Relaxed crystal structures

Pr3TmO6 (R-3), relaxed in r2SCAN:
{"group": "R-3", "cell": {"a": 10.008, "c": 11.596}, "sites": [["Pr", "18f", 0.0391, 0.2664, 0.2079], ["Tm", "3a", 0, 0, 0], ["Tm", "3b", 0, 0, 0.5], ["O", "18f", 0.0274, 0.184, 0.8789], ["O", "18f", 0.0286, 0.2099, 0.4055]]}

NaPr(CO3)2 (Pmc21), relaxed in r2SCAN:
{"group": "Pmc2_1", "cell": {"a": 5.13, "b": 6.382, "c": 7.118}, "sites": [["Na", "2a", 0, 0.0223, 0], ["Pr", "2b", 0.5, 0.3661, 0.2989], ["C", "2a", 0, 0.4668, 0.9692], ["C", "2b", 0.5, 0.0861, 0.7159], ["O", "2a", 0, 0.3557, 0.3848], ["O", "2b", 0.5, 0.2693, 0.6379], ["O", "4c", 0.2196, 0.378, 0.0056], ["O", "4c", 0.2867, 0.0094, 0.2527]]}

Ba2PrTaO6 (R-3), relaxed in r2SCAN:
{"group": "R-3", "cell": {"a": 6.128, "c": 14.801}, "sites": [["Ba", "6c", 0, 0, 0.2518], ["Pr", "3a", 0, 0, 0], ["Ta", "3b", 0, 0, 0.5], ["O", "18f", 0.0316, 0.4594, 0.2443]]}
